Relaxed structures from a DFT study of Ag on Ga's site in GaN (P63mc)

They can include metastable forms and reference structures, such as a clean host or a free molecule. Learned potentials proposed many of the starting structures, and made any amorphous part.

A periodic cell (1 Ag, 77 Ga and 78 N atoms, net moment 2 μB), relaxed in HSE06:
156
Lattice="11.1438 -2.7574 5.1846 -1.592 -8.2721 10.3692 6.3679 -5.5148 -10.3692" pbc="T T T"
N 7.959 -6.434 -8.413
Ga 6.362 -7.349 -7.78
N 6.363 -7.35 -5.826
N 9.533 -7.356 -5.826
N 12.677 -7.358 -5.827
N 4.771 -4.6 -5.818
Ga 6.373 -9.189 -5.193
Ga 4.774 -6.438 -5.183
Ga 7.953 -6.439 -5.18
Ga 11.118 -6.435 -5.184
N 6.379 -9.187 -3.241
N 9.555 -9.189 -3.232
N 12.735 -9.192 -3.236
N 15.914 -9.197 -3.236
N 4.777 -6.437 -3.229
N 7.961 -6.434 -3.229
N 11.139 -6.433 -3.23
N 3.185 -3.677 -3.23
N 6.367 -3.678 -3.237
Ga 4.783 -10.103 -2.622
Ga 7.966 -10.107 -2.595
Ga 11.147 -10.11 -2.596
Ga 14.323 -10.115 -2.597
Ga 6.372 -7.352 -2.591
Ga 9.552 -7.352 -2.591
Ga 12.73 -7.355 -2.596
Ga 15.894 -7.368 -2.59
Ga 4.778 -4.597 -2.595
Ga 7.959 -4.594 -2.599
N 6.543 -12.933 -0.686
N 4.809 -9.929 -0.684
N 7.979 -10.1 -0.638
N 11.153 -10.107 -0.64
N 14.329 -10.111 -0.641
N 12.738 -7.352 -0.64
N 3.18 -7.342 -0.638
N 6.388 -7.328 -0.639
N 9.559 -7.347 -0.638
N 4.78 -4.598 -0.641
N 7.962 -4.588 -0.647
N 11.149 -4.596 -0.645
N 3.191 -1.849 -0.639
Ag 4.724 -11.98 -0.023
Ga 8.014 -11.928 0.014
Ga 11.165 -11.945 0.001
Ga 14.331 -11.948 -0.007
Ga 6.414 -9.157 0.014
Ga 9.569 -9.182 0.001
Ga 12.741 -9.189 -0.001
Ga 4.782 -6.434 -0.002
Ga 7.973 -6.418 0
Ga 11.149 -6.431 -0.001
Ga 14.326 -6.433 0.001
Ga 3.189 -3.684 -0.002
Ga 6.37 -3.676 -0.002
Ga 1.592 -0.947 0.009
N 9.545 -14.704 1.95
N 14.327 -11.947 1.947
N 9.55 -3.697 1.929
N 7.977 -11.943 1.961
N 11.151 -11.945 1.955
N 3.185 -9.189 1.957
N 6.381 -9.183 1.961
N 9.558 -9.19 1.955
N 12.739 -9.19 1.954
N 1.591 -6.432 1.954
N 4.778 -6.435 1.953
N 7.964 -6.436 1.951
N 11.147 -6.435 1.953
N 3.185 -3.678 1.951
N 6.368 -3.678 1.951
N 4.797 -11.937 2.134
Ga 6.408 -12.878 2.613
Ga 9.566 -12.869 2.595
Ga 12.74 -12.873 2.589
Ga 4.787 -10.071 2.614
Ga 7.969 -10.106 2.602
Ga 11.149 -10.109 2.593
Ga 14.328 -10.111 2.592
Ga 9.555 -7.351 2.592
Ga 12.737 -7.352 2.592
Ga 3.184 -7.347 2.591
Ga 6.374 -7.344 2.596
Ga 1.592 -4.593 2.588
Ga 4.777 -4.596 2.591
Ga 7.959 -4.599 2.594
Ga 11.14 -4.594 2.587
Ga 3.184 -1.842 2.591
Ga 6.361 -1.838 2.592
N 14.102 -15.755 4.459
N 9.552 -12.866 4.549
N 12.736 -12.874 4.545
N 1.595 -10.111 4.545
N 11.146 -10.112 4.547
N 3.182 -7.354 4.543
N 6.359 -7.366 4.548
N 9.552 -7.359 4.546
N 12.734 -7.35 4.546
N 1.593 -4.594 4.54
N 4.767 -4.602 4.543
N 7.927 -4.644 4.543
N 11.137 -4.595 4.544
N 6.38 -12.872 4.564
N 4.774 -10.101 4.565
N 7.962 -10.11 4.553
Ga 12.69 -14.726 5.172
Ga 11.145 -11.951 5.184
Ga 4.776 -11.95 5.176
Ga 7.967 -11.946 5.193
Ga 14.307 -11.935 5.194
Ga 3.179 -9.187 5.19
Ga 6.369 -9.194 5.194
Ga 9.556 -9.193 5.186
Ga 12.731 -9.185 5.185
Ga 7.95 -6.456 5.186
Ga 1.595 -6.43 5.176
Ga 4.774 -6.436 5.182
Ga 11.14 -6.434 5.182
Ga 3.183 -3.678 5.182
Ga 6.361 -3.681 5.175
Ga 9.512 -3.706 5.172
N 12.728 -14.708 7.134
N 7.963 -11.947 7.143
N 11.148 -11.949 7.138
N 3.18 -9.188 7.142
N 6.369 -9.193 7.144
N 9.554 -9.192 7.14
N 1.601 -6.427 7.128
N 4.778 -6.433 7.135
N 7.961 -6.441 7.14
N 11.143 -6.432 7.137
Ga 0.01 -7.353 7.745
Ga 9.555 -12.869 7.774
Ga 12.738 -12.873 7.776
Ga 1.591 -10.111 7.777
Ga 4.773 -10.113 7.772
Ga 7.962 -10.109 7.779
Ga 11.145 -10.111 7.777
Ga 6.368 -7.353 7.775
Ga 9.554 -7.354 7.777
Ga 3.188 -7.349 7.777
N 4.773 -10.113 9.723
N 7.962 -10.108 9.731
N 11.144 -10.11 9.733
N 3.218 -7.35 9.73
N 6.378 -7.351 9.724
N 9.557 -7.354 9.733
Ga 7.963 -11.951 10.356
Ga 11.145 -11.951 10.362
Ga 3.187 -9.189 10.366
Ga 6.362 -9.19 10.356
Ga 9.55 -9.193 10.371
N 11.144 -11.953 12.315
N 6.347 -9.184 12.298
N 9.543 -9.197 12.336
Ga 7.919 -10.134 12.943

The perfect supercell (78 Ga and 78 N atoms), relaxed in DD-r2SCAN:
156
Lattice="11.1438 -2.7574 5.1846 -1.592 -8.2721 10.3692 6.3679 -5.5148 -10.3692" pbc="T T T"
N 7.96 -6.434 -8.415
Ga 6.368 -7.353 -7.777
N 6.368 -7.353 -5.823
N 9.552 -7.353 -5.823
N 12.736 -7.353 -5.823
N 4.776 -4.595 -5.823
Ga 6.368 -9.191 -5.185
Ga 4.776 -6.434 -5.185
Ga 7.96 -6.434 -5.185
Ga 11.144 -6.434 -5.185
N 6.368 -9.192 -3.231
N 9.552 -9.192 -3.231
N 12.735 -9.192 -3.231
N 15.919 -9.192 -3.231
N 4.776 -6.434 -3.231
N 7.96 -6.434 -3.231
N 11.144 -6.434 -3.231
N 3.184 -3.677 -3.231
N 6.368 -3.677 -3.231
Ga 4.776 -10.11 -2.593
Ga 7.96 -10.11 -2.593
Ga 11.144 -10.11 -2.593
Ga 14.328 -10.11 -2.593
Ga 6.368 -7.353 -2.593
Ga 9.552 -7.353 -2.593
Ga 12.736 -7.353 -2.593
Ga 15.92 -7.353 -2.593
Ga 4.776 -4.596 -2.593
Ga 7.96 -4.596 -2.593
N 6.368 -12.868 -0.638
N 4.776 -10.11 -0.638
N 7.96 -10.11 -0.638
N 11.144 -10.11 -0.638
N 14.328 -10.11 -0.638
N 3.184 -7.353 -0.638
N 6.368 -7.353 -0.638
N 9.552 -7.353 -0.638
N 12.736 -7.353 -0.638
N 4.776 -4.595 -0.638
N 7.96 -4.595 -0.638
N 11.144 -4.595 -0.638
N 3.184 -1.838 -0.638
Ga 4.776 -11.949 0
Ga 7.96 -11.949 0
Ga 11.144 -11.949 0
Ga 14.328 -11.949 0
Ga 3.184 -9.191 0
Ga 6.368 -9.191 0
Ga 9.552 -9.191 0
Ga 12.736 -9.191 0
Ga 4.776 -6.434 0
Ga 7.96 -6.434 0
Ga 11.144 -6.434 0
Ga 14.328 -6.434 0
Ga 3.184 -3.677 0
Ga 6.368 -3.677 0
Ga 9.552 -3.677 0
Ga 1.592 -0.919 0
N 9.552 -14.706 1.954
N 4.776 -11.949 1.954
N 7.96 -11.949 1.954
N 11.144 -11.949 1.954
N 14.327 -11.949 1.954
N 3.184 -9.192 1.954
N 6.368 -9.191 1.954
N 9.552 -9.191 1.954
N 12.735 -9.191 1.954
N 1.592 -6.434 1.954
N 4.776 -6.434 1.954
N 7.96 -6.434 1.954
N 11.144 -6.434 1.954
N 3.184 -3.677 1.954
N 6.368 -3.677 1.954
N 9.552 -3.677 1.954
Ga 6.368 -12.868 2.592
Ga 9.552 -12.868 2.592
Ga 12.736 -12.868 2.592
Ga 4.776 -10.11 2.592
Ga 7.96 -10.11 2.592
Ga 11.144 -10.11 2.592
Ga 14.328 -10.11 2.592
Ga 3.184 -7.353 2.592
Ga 6.368 -7.353 2.592
Ga 9.552 -7.353 2.592
Ga 12.736 -7.353 2.592
Ga 1.592 -4.596 2.592
Ga 4.776 -4.596 2.592
Ga 7.96 -4.596 2.592
Ga 11.144 -4.596 2.592
Ga 3.184 -1.838 2.592
Ga 6.368 -1.838 2.592
N 14.328 -15.625 4.546
N 6.368 -12.868 4.546
N 9.552 -12.868 4.546
N 12.736 -12.868 4.546
N 1.592 -10.11 4.546
N 4.776 -10.11 4.546
N 7.96 -10.11 4.546
N 11.144 -10.11 4.546
N 3.184 -7.353 4.546
N 6.368 -7.353 4.546
N 9.552 -7.353 4.546
N 12.736 -7.353 4.546
N 1.592 -4.595 4.546
N 4.776 -4.595 4.546
N 7.96 -4.595 4.546
N 11.144 -4.595 4.546
Ga 12.736 -14.706 5.184
Ga 4.776 -11.949 5.184
Ga 7.96 -11.949 5.184
Ga 11.144 -11.949 5.184
Ga 3.184 -9.191 5.184
Ga 6.368 -9.191 5.184
Ga 9.552 -9.191 5.184
Ga 12.736 -9.191 5.184
Ga 1.592 -6.434 5.184
Ga 4.776 -6.434 5.184
Ga 7.96 -6.434 5.184
Ga 11.144 -6.434 5.184
Ga 3.184 -3.677 5.184
Ga 6.368 -3.677 5.184
Ga 9.552 -3.677 5.184
N 12.735 -14.706 7.139
N 7.96 -11.949 7.139
N 11.144 -11.949 7.139
N 3.184 -9.191 7.139
N 6.368 -9.191 7.139
N 9.552 -9.191 7.139
N 1.592 -6.434 7.139
N 4.776 -6.434 7.139
N 7.96 -6.434 7.139
N 11.144 -6.434 7.139
Ga 9.552 -12.868 7.776
Ga 12.736 -12.868 7.776
Ga 1.592 -10.11 7.776
Ga 4.776 -10.11 7.776
Ga 7.96 -10.11 7.776
Ga 11.144 -10.11 7.776
Ga 0 -7.353 7.776
Ga 3.184 -7.353 7.776
Ga 6.368 -7.353 7.776
Ga 9.552 -7.353 7.776
N 4.776 -10.11 9.731
N 7.96 -10.11 9.731
N 11.144 -10.11 9.731
N 3.184 -7.353 9.731
N 6.368 -7.353 9.731
N 9.552 -7.353 9.731
Ga 11.144 -11.949 10.369
Ga 3.184 -9.191 10.369
Ga 6.368 -9.191 10.369
Ga 9.552 -9.191 10.369
N 11.144 -11.949 12.323
N 6.368 -9.191 12.323
N 9.552 -9.191 12.323
Ga 7.96 -10.11 12.961

The perfect supercell (78 Ga and 78 N atoms), relaxed in HISS:
156
Lattice="11.1438 -2.7574 5.1846 -1.592 -8.2721 10.3692 6.3679 -5.5148 -10.3692" pbc="T T T"
N 7.96 -6.434 -8.415
Ga 6.368 -7.353 -7.778
N 6.368 -7.353 -5.823
N 9.552 -7.353 -5.823
N 12.736 -7.353 -5.823
N 4.776 -4.595 -5.823
Ga 6.368 -9.191 -5.185
Ga 4.776 -6.434 -5.185
Ga 7.96 -6.434 -5.185
Ga 11.144 -6.434 -5.185
N 6.368 -9.191 -3.23
N 9.552 -9.191 -3.23
N 12.736 -9.191 -3.23
N 15.919 -9.191 -3.23
N 4.776 -6.434 -3.23
N 7.96 -6.434 -3.23
N 11.144 -6.434 -3.23
N 3.184 -3.677 -3.23
N 6.368 -3.677 -3.23
Ga 4.776 -10.11 -2.593
Ga 7.96 -10.11 -2.593
Ga 11.144 -10.11 -2.593
Ga 14.328 -10.11 -2.593
Ga 6.368 -7.353 -2.593
Ga 9.552 -7.353 -2.593
Ga 12.736 -7.353 -2.593
Ga 15.92 -7.353 -2.593
Ga 4.776 -4.596 -2.593
Ga 7.96 -4.596 -2.593
N 6.368 -12.868 -0.638
N 4.776 -10.11 -0.638
N 7.96 -10.11 -0.638
N 11.144 -10.11 -0.638
N 14.328 -10.11 -0.638
N 3.184 -7.353 -0.638
N 6.368 -7.353 -0.638
N 9.552 -7.353 -0.638
N 12.736 -7.353 -0.638
N 4.776 -4.595 -0.638
N 7.96 -4.595 -0.638
N 11.144 -4.595 -0.638
N 3.184 -1.838 -0.638
Ga 4.776 -11.949 -0.001
Ga 7.96 -11.949 -0.001
Ga 11.144 -11.949 -0.001
Ga 14.328 -11.949 -0.001
Ga 3.184 -9.191 -0.001
Ga 6.368 -9.191 -0.001
Ga 9.552 -9.191 -0.001
Ga 12.736 -9.191 -0.001
Ga 4.776 -6.434 -0.001
Ga 7.96 -6.434 -0.001
Ga 11.144 -6.434 -0.001
Ga 14.328 -6.434 -0.001
Ga 3.184 -3.677 -0.001
Ga 6.368 -3.677 -0.001
Ga 9.552 -3.677 -0.001
Ga 1.592 -0.919 -0.001
N 9.552 -14.706 1.954
N 4.776 -11.949 1.954
N 7.96 -11.949 1.954
N 11.144 -11.949 1.954
N 14.327 -11.949 1.954
N 3.184 -9.191 1.954
N 6.368 -9.191 1.954
N 9.552 -9.191 1.954
N 12.736 -9.191 1.954
N 1.592 -6.434 1.954
N 4.776 -6.434 1.954
N 7.96 -6.434 1.954
N 11.144 -6.434 1.954
N 3.184 -3.677 1.954
N 6.368 -3.677 1.954
N 9.552 -3.677 1.954
Ga 6.368 -12.868 2.592
Ga 9.552 -12.868 2.592
Ga 12.736 -12.868 2.592
Ga 4.776 -10.11 2.592
Ga 7.96 -10.11 2.592
Ga 11.144 -10.11 2.592
Ga 14.328 -10.11 2.592
Ga 3.184 -7.353 2.592
Ga 6.368 -7.353 2.592
Ga 9.552 -7.353 2.592
Ga 12.736 -7.353 2.592
Ga 1.592 -4.596 2.592
Ga 4.776 -4.596 2.592
Ga 7.96 -4.596 2.592
Ga 11.144 -4.596 2.592
Ga 3.184 -1.838 2.592
Ga 6.368 -1.838 2.592
N 14.328 -15.625 4.547
N 6.368 -12.868 4.547
N 9.552 -12.868 4.547
N 12.736 -12.868 4.547
N 1.592 -10.11 4.547
N 4.776 -10.11 4.547
N 7.96 -10.11 4.547
N 11.144 -10.11 4.547
N 3.184 -7.353 4.547
N 6.368 -7.353 4.547
N 9.552 -7.353 4.547
N 12.736 -7.353 4.547
N 1.592 -4.595 4.547
N 4.776 -4.595 4.547
N 7.96 -4.595 4.547
N 11.144 -4.595 4.547
Ga 12.736 -14.706 5.184
Ga 4.776 -11.949 5.184
Ga 7.96 -11.949 5.184
Ga 11.144 -11.949 5.184
Ga 3.184 -9.191 5.184
Ga 6.368 -9.191 5.184
Ga 9.552 -9.191 5.184
Ga 12.736 -9.191 5.184
Ga 1.592 -6.434 5.184
Ga 4.776 -6.434 5.184
Ga 7.96 -6.434 5.184
Ga 11.144 -6.434 5.184
Ga 3.184 -3.677 5.184
Ga 6.368 -3.677 5.184
Ga 9.552 -3.677 5.184
N 12.736 -14.706 7.139
N 7.96 -11.949 7.139
N 11.144 -11.949 7.139
N 3.184 -9.191 7.139
N 6.368 -9.191 7.139
N 9.552 -9.191 7.139
N 1.592 -6.434 7.139
N 4.776 -6.434 7.139
N 7.96 -6.434 7.139
N 11.144 -6.434 7.139
Ga 9.552 -12.868 7.776
Ga 12.736 -12.868 7.776
Ga 1.592 -10.11 7.776
Ga 4.776 -10.11 7.776
Ga 7.96 -10.11 7.776
Ga 11.144 -10.11 7.776
Ga 0 -7.353 7.776
Ga 3.184 -7.353 7.776
Ga 6.368 -7.353 7.776
Ga 9.552 -7.353 7.776
N 4.776 -10.11 9.731
N 7.96 -10.11 9.731
N 11.144 -10.11 9.731
N 3.184 -7.353 9.731
N 6.368 -7.353 9.731
N 9.552 -7.353 9.731
Ga 11.144 -11.949 10.368
Ga 3.184 -9.191 10.368
Ga 6.368 -9.191 10.368
Ga 9.552 -9.191 10.368
N 11.144 -11.949 12.323
N 6.368 -9.191 12.323
N 9.552 -9.191 12.323
Ga 7.96 -10.11 12.961

The perfect supercell (78 Ga and 78 N atoms), relaxed in r2SCAN:
156
Lattice="11.1438 -2.7574 5.1846 -1.592 -8.2721 10.3692 6.3679 -5.5148 -10.3692" pbc="T T T"
N 7.96 -6.434 -8.416
Ga 6.368 -7.353 -7.777
N 6.368 -7.353 -5.823
N 9.552 -7.353 -5.823
N 12.736 -7.353 -5.823
N 4.776 -4.595 -5.823
Ga 6.368 -9.191 -5.185
Ga 4.776 -6.434 -5.185
Ga 7.96 -6.434 -5.185
Ga 11.144 -6.434 -5.185
N 6.368 -9.191 -3.231
N 9.552 -9.191 -3.231
N 12.736 -9.191 -3.231
N 15.919 -9.191 -3.231
N 4.776 -6.434 -3.231
N 7.96 -6.434 -3.231
N 11.144 -6.434 -3.231
N 3.184 -3.677 -3.231
N 6.368 -3.677 -3.231
Ga 4.776 -10.11 -2.592
Ga 7.96 -10.11 -2.592
Ga 11.144 -10.11 -2.592
Ga 14.328 -10.11 -2.592
Ga 6.368 -7.353 -2.592
Ga 9.552 -7.353 -2.592
Ga 12.736 -7.353 -2.592
Ga 15.92 -7.353 -2.592
Ga 4.776 -4.596 -2.592
Ga 7.96 -4.596 -2.592
N 6.368 -12.868 -0.639
N 4.776 -10.11 -0.639
N 7.96 -10.11 -0.639
N 11.144 -10.11 -0.639
N 14.328 -10.11 -0.639
N 3.184 -7.353 -0.639
N 6.368 -7.353 -0.639
N 9.552 -7.353 -0.639
N 12.736 -7.353 -0.639
N 4.776 -4.595 -0.639
N 7.96 -4.595 -0.639
N 11.144 -4.595 -0.639
N 3.184 -1.838 -0.639
Ga 4.776 -11.949 0
Ga 7.96 -11.949 0
Ga 11.144 -11.949 0
Ga 14.328 -11.949 0
Ga 3.184 -9.191 0
Ga 6.368 -9.191 0
Ga 9.552 -9.191 0
Ga 12.736 -9.191 0
Ga 4.776 -6.434 0
Ga 7.96 -6.434 0
Ga 11.144 -6.434 0
Ga 14.328 -6.434 0
Ga 3.184 -3.677 0
Ga 6.368 -3.677 0
Ga 9.552 -3.677 0
Ga 1.592 -0.919 0
N 9.552 -14.706 1.954
N 4.776 -11.949 1.954
N 7.96 -11.949 1.954
N 11.144 -11.949 1.954
N 14.328 -11.949 1.954
N 3.184 -9.191 1.954
N 6.368 -9.191 1.954
N 9.552 -9.191 1.954
N 12.736 -9.191 1.954
N 1.592 -6.434 1.954
N 4.776 -6.434 1.954
N 7.96 -6.434 1.954
N 11.144 -6.434 1.954
N 3.184 -3.677 1.954
N 6.368 -3.677 1.954
N 9.552 -3.677 1.954
Ga 6.368 -12.868 2.592
Ga 9.552 -12.868 2.592
Ga 12.736 -12.868 2.592
Ga 4.776 -10.11 2.592
Ga 7.96 -10.11 2.592
Ga 11.144 -10.11 2.592
Ga 14.328 -10.11 2.592
Ga 3.184 -7.353 2.592
Ga 6.368 -7.353 2.592
Ga 9.552 -7.353 2.592
Ga 12.736 -7.353 2.592
Ga 1.592 -4.596 2.592
Ga 4.776 -4.596 2.592
Ga 7.96 -4.596 2.592
Ga 11.144 -4.596 2.592
Ga 3.184 -1.838 2.592
Ga 6.368 -1.838 2.592
N 14.328 -15.625 4.546
N 6.368 -12.868 4.546
N 9.552 -12.868 4.546
N 12.736 -12.868 4.546
N 1.592 -10.11 4.546
N 4.776 -10.11 4.546
N 7.96 -10.11 4.546
N 11.144 -10.11 4.546
N 3.184 -7.353 4.546
N 6.368 -7.353 4.546
N 9.552 -7.353 4.546
N 12.736 -7.353 4.546
N 1.592 -4.595 4.546
N 4.776 -4.595 4.546
N 7.96 -4.595 4.546
N 11.144 -4.595 4.546
Ga 12.736 -14.706 5.185
Ga 4.776 -11.949 5.185
Ga 7.96 -11.949 5.185
Ga 11.144 -11.949 5.185
Ga 3.184 -9.191 5.185
Ga 6.368 -9.191 5.185
Ga 9.552 -9.191 5.185
Ga 12.736 -9.191 5.185
Ga 1.592 -6.434 5.185
Ga 4.776 -6.434 5.185
Ga 7.96 -6.434 5.185
Ga 11.144 -6.434 5.185
Ga 3.184 -3.677 5.185
Ga 6.368 -3.677 5.185
Ga 9.552 -3.677 5.185
N 12.736 -14.706 7.138
N 7.96 -11.949 7.138
N 11.144 -11.949 7.138
N 3.184 -9.191 7.138
N 6.368 -9.191 7.138
N 9.552 -9.191 7.138
N 1.592 -6.434 7.138
N 4.776 -6.434 7.138
N 7.96 -6.434 7.138
N 11.144 -6.434 7.138
Ga 9.552 -12.868 7.777
Ga 12.736 -12.868 7.777
Ga 1.592 -10.11 7.777
Ga 4.776 -10.11 7.777
Ga 7.96 -10.11 7.777
Ga 11.144 -10.11 7.777
Ga 0 -7.353 7.777
Ga 3.184 -7.353 7.777
Ga 6.368 -7.353 7.777
Ga 9.552 -7.353 7.777
N 4.776 -10.11 9.73
N 7.96 -10.11 9.73
N 11.144 -10.11 9.73
N 3.184 -7.353 9.73
N 6.368 -7.353 9.73
N 9.552 -7.353 9.73
Ga 11.144 -11.949 10.369
Ga 3.184 -9.191 10.369
Ga 6.368 -9.191 10.369
Ga 9.552 -9.191 10.369
N 11.144 -11.949 12.323
N 6.368 -9.191 12.323
N 9.552 -9.191 12.323
Ga 7.96 -10.11 12.961

A periodic cell (1 Ag, 77 Ga and 78 N atoms, charge -1, net moment 1 μB), relaxed in HSE06:
156
Lattice="11.1438 -2.7574 5.1846 -1.592 -8.2721 10.3692 6.3679 -5.5148 -10.3692" pbc="T T T"
N 7.963 -6.445 -8.416
Ga 6.365 -7.348 -7.782
N 9.535 -7.356 -5.826
N 12.681 -7.353 -5.824
N 6.362 -7.35 -5.827
N 4.764 -4.603 -5.811
Ga 6.374 -9.188 -5.189
Ga 4.772 -6.44 -5.18
Ga 7.952 -6.437 -5.183
Ga 11.119 -6.433 -5.187
N 6.384 -9.183 -3.248
N 9.556 -9.188 -3.232
N 12.735 -9.191 -3.235
N 15.912 -9.201 -3.231
N 4.776 -6.439 -3.227
N 7.96 -6.431 -3.231
N 11.135 -6.431 -3.231
N 3.185 -3.68 -3.23
N 6.367 -3.678 -3.239
Ga 4.78 -10.085 -2.583
Ga 7.961 -10.111 -2.594
Ga 11.145 -10.11 -2.595
Ga 14.323 -10.116 -2.597
Ga 6.371 -7.355 -2.584
Ga 9.549 -7.352 -2.591
Ga 12.727 -7.352 -2.596
Ga 15.889 -7.369 -2.588
Ga 4.778 -4.599 -2.594
Ga 7.959 -4.592 -2.597
N 6.589 -12.992 -0.699
N 4.779 -9.857 -0.699
N 7.972 -10.106 -0.64
N 11.152 -10.106 -0.64
N 14.326 -10.11 -0.643
N 12.735 -7.351 -0.64
N 3.157 -7.308 -0.636
N 6.401 -7.311 -0.636
N 9.56 -7.348 -0.638
N 4.789 -4.603 -0.641
N 7.971 -4.58 -0.645
N 11.148 -4.595 -0.646
N 3.211 -1.882 -0.637
Ga 7.992 -11.957 -0.008
Ag 4.776 -11.949 -0.003
Ga 11.17 -11.946 0.001
Ga 14.334 -11.947 -0.004
Ga 3.179 -9.164 -0.008
Ga 6.379 -9.165 -0.007
Ga 9.556 -9.19 -0.003
Ga 12.739 -9.188 -0.001
Ga 4.781 -6.442 -0.009
Ga 7.975 -6.413 0.001
Ga 11.147 -6.43 0
Ga 14.324 -6.432 0.003
Ga 3.196 -3.696 -0.002
Ga 6.373 -3.676 -0.002
Ga 1.614 -0.938 -0.009
N 9.549 -14.706 1.949
N 14.319 -11.941 1.938
N 9.554 -3.687 1.938
N 7.971 -11.948 1.956
N 11.149 -11.944 1.956
N 3.177 -9.182 1.954
N 6.374 -9.185 1.955
N 9.553 -9.19 1.953
N 12.734 -9.187 1.952
N 1.584 -6.429 1.956
N 4.777 -6.436 1.951
N 7.964 -6.431 1.954
N 11.144 -6.434 1.953
N 3.187 -3.684 1.953
N 6.371 -3.676 1.954
N 4.773 -11.951 2.142
Ga 6.395 -12.884 2.594
Ga 9.559 -12.868 2.589
Ga 12.742 -12.868 2.592
Ga 4.774 -10.08 2.595
Ga 7.959 -10.112 2.588
Ga 11.145 -10.108 2.591
Ga 14.324 -10.111 2.6
Ga 6.372 -7.35 2.589
Ga 9.553 -7.352 2.591
Ga 12.735 -7.351 2.594
Ga 3.181 -7.347 2.587
Ga 1.591 -4.592 2.589
Ga 4.78 -4.598 2.591
Ga 7.965 -4.593 2.599
Ga 11.144 -4.591 2.591
Ga 3.186 -1.844 2.587
Ga 6.367 -1.835 2.595
N 14.109 -15.747 4.487
N 9.548 -12.865 4.546
N 12.729 -12.863 4.546
N 1.594 -10.111 4.542
N 7.956 -10.11 4.546
N 11.137 -10.108 4.546
N 3.183 -7.352 4.541
N 6.359 -7.366 4.545
N 9.55 -7.359 4.546
N 12.728 -7.343 4.547
N 1.594 -4.593 4.538
N 4.771 -4.6 4.544
N 7.933 -4.64 4.547
N 11.141 -4.599 4.544
N 6.375 -12.872 4.557
N 4.771 -10.103 4.557
Ga 12.704 -14.713 5.177
Ga 4.772 -11.951 5.17
Ga 7.961 -11.946 5.185
Ga 11.143 -11.948 5.181
Ga 3.179 -9.187 5.188
Ga 6.364 -9.196 5.187
Ga 9.548 -9.193 5.183
Ga 12.721 -9.175 5.185
Ga 7.949 -6.453 5.184
Ga 1.595 -6.43 5.179
Ga 4.774 -6.436 5.181
Ga 11.138 -6.427 5.181
Ga 3.183 -3.678 5.183
Ga 6.367 -3.676 5.175
Ga 9.529 -3.694 5.177
N 12.721 -14.705 7.139
N 7.961 -11.944 7.139
N 11.142 -11.946 7.137
N 3.181 -9.189 7.141
N 6.368 -9.194 7.14
N 9.551 -9.191 7.137
N 1.607 -6.426 7.121
N 4.78 -6.433 7.134
N 7.96 -6.442 7.139
N 11.141 -6.433 7.137
Ga 9.552 -12.866 7.773
Ga 12.737 -12.868 7.771
Ga 1.59 -10.112 7.785
Ga 4.773 -10.113 7.774
Ga 7.962 -10.107 7.781
Ga 11.141 -10.109 7.779
Ga 0.023 -7.363 7.786
Ga 6.367 -7.355 7.775
Ga 9.553 -7.354 7.779
Ga 3.186 -7.349 7.783
N 4.783 -10.113 9.725
N 7.969 -10.103 9.732
N 11.144 -10.108 9.732
N 3.242 -7.352 9.731
N 6.385 -7.352 9.723
N 9.56 -7.353 9.731
Ga 11.146 -11.95 10.365
Ga 7.968 -11.943 10.365
Ga 3.186 -9.191 10.36
Ga 6.369 -9.189 10.364
Ga 9.556 -9.188 10.39
N 11.145 -11.962 12.307
N 6.356 -9.183 12.306
N 9.554 -9.189 12.345
Ga 7.941 -10.118 12.971
